Relaxed crystal structures

MgZnSe2 (I-42d), relaxed in r2SCAN+rVV10:
{"group": "I-42d", "cell": {"a": 5.8, "c": 11.511}, "sites": [["Mg", "4a", 0, 0, 0], ["Zn", "4b", 0, 0, 0.5], ["Se", "8d", 0.2657, 0.25, 0.125]]}

Mg2Zn2TeSe3 (Amm2), relaxed in r2SCAN+rVV10:
{"group": "Amm2", "cell": {"a": 4.181, "b": 8.308, "c": 11.859}, "sites": [["Zn", "2a", 0, 0, 0], ["Zn", "2a", 0, 0, 0.509], ["Te", "2b", 0.5, 0, 0.1281], ["Se", "2b", 0.5, 0, 0.6251], ["Mg", "4e", 0.5, 0.2632, 0.2648], ["Se", "4d", 0, 0.2484, 0.3894]]}

MgSe2 (Pnnm), relaxed in r2SCAN+rVV10:
{"group": "Pnnm", "cell": {"a": 5.231, "b": 6.465, "c": 4.062}, "sites": [["Mg", "2a", 0, 0, 0], ["Se", "4g", 0.1818, 0.3899, 0]]}

MgSeS (Pmn21), relaxed in r2SCAN+rVV10:
{"group": "Pmn2_1", "cell": {"a": 3.95, "b": 6.289, "c": 5.076}, "sites": [["Mg", "2a", 0, 0.2331, 0], ["Se", "2a", 0, 0.6435, 0.1652], ["S", "2a", 0, 0.8573, 0.8118]]}
